Relaxed surfaces of HfSnRh2 (Fm-3m)

Miller indices refer to the conventional cell with roughly a = 6.5 Å. A slab's termination, or an adsorbate's site, needn't be the most stable one. Unless it was free, the lattice is the bulk crystal's, which may come from another functional.

A (110) slab (4 Hf, 8 Rh and 4 Sn atoms), relaxed in RPBE:
16
Lattice="4.6299 0 0 0 6.5477 0 0 0 21.9449" pbc="T T F"
Sn 0 3.274 7.298
Hf 0 0 7.588
Rh 2.315 1.676 7.677
Rh 2.315 4.872 7.677
Sn 2.315 0 9.834
Rh 0 1.623 9.786
Hf 2.315 3.274 9.793
Rh 0 4.925 9.786
Sn 0 3.274 12.11
Hf 0 0 12.152
Rh 2.315 1.651 12.159
Rh 2.315 4.897 12.159
Rh 0 1.598 14.268
Rh 0 4.95 14.268
Hf 2.315 3.274 14.357
Sn 2.315 0 14.647

A (110) slab with C added as an adsorbate (1 C, 8 Hf, 16 Rh and 8 Sn atoms), relaxed in RPBE with the first 16 atoms held:
33
Lattice="4.6299 6.5477 0 -4.6299 6.5477 0 0 0 21.9449" pbc="T T F"
Sn 0 3.274 6.048
Sn 0 9.822 6.048
Hf 0 0 6.338
Hf 0 6.548 6.338
Rh -2.315 4.872 6.427
Rh 2.315 4.872 6.427
Rh -2.315 8.224 6.427
Rh 2.315 8.224 6.427
Rh 0 1.623 8.536
Hf -2.315 3.274 8.543
Hf 2.315 3.274 8.543
Rh 0 4.925 8.536
Rh 0 8.171 8.536
Rh 0 11.472 8.536
Sn -2.315 6.548 8.584
Sn 2.315 6.548 8.584
Sn 0 3.274 10.877
Rh -2.292 4.874 10.918
Rh 2.292 4.874 10.918
Hf 0 6.592 10.898
Rh -2.338 8.221 10.918
Rh 2.338 8.221 10.918
Sn 0 9.822 10.86
Hf 0 13.051 10.898
Rh 0 8.223 13.025
Rh 0 11.42 13.025
Rh 0 1.318 13.12
Rh 0 5.229 13.119
Hf -2.279 3.274 13.151
Hf 2.279 3.274 13.151
Sn -2.315 6.548 13.398
Sn 2.315 6.548 13.398
C 0 3.274 13.574
